Relaxed crystal structures

LiMnO2 (P21/c), relaxed in PBEsol:
{"group": "P2_1/c", "cell": {"a": 4.972, "b": 5.862, "c": 4.992, "beta": 107.94}, "sites": [["Li", "4e", 0.2441, 0.1242, 0.4959], ["Mn", "4e", 0.255, 0.6242, 0.4994], ["O", "4e", 0.0309, 0.6432, 0.7511], ["O", "4e", 0.4959, 0.1087, 0.2246]]}

Li4Mn5O9 (C2/m), relaxed in r2SCAN+U:
{"group": "C2/m", "cell": {"a": 5.122, "b": 9.008, "c": 7.191, "beta": 89.78}, "sites": [["Mn", "2a", 0, 0, 0], ["Mn", "4g", 0, 0.3283, 0], ["Mn", "4i", 0.3238, 0, 0.3477], ["Li", "8j", 0.3367, 0.3355, 0.3436], ["O", "4i", 0.6885, 0, 0.154], ["O", "8j", 0.1781, 0.1549, 0.1774], ["O", "2c", 0, 0, 0.5], ["O", "4h", 0, 0.3556, 0.5]]}

Li3Mn4O7 (R3), relaxed in r2SCAN+U:
{"group": "R3", "cell": {"a": 7.857, "c": 7.244}, "sites": [["Mn", "3a", 0, 0, 0], ["Mn", "9b", 0.5743, 0.8551, 0.0221], ["Li", "9b", 0.4218, 0.1421, 0.016], ["O", "9b", 0.7838, 0.0363, 0.8544], ["O", "9b", 0.0325, 0.2287, 0.193], ["O", "3a", 0, 0, 0.4976]]}
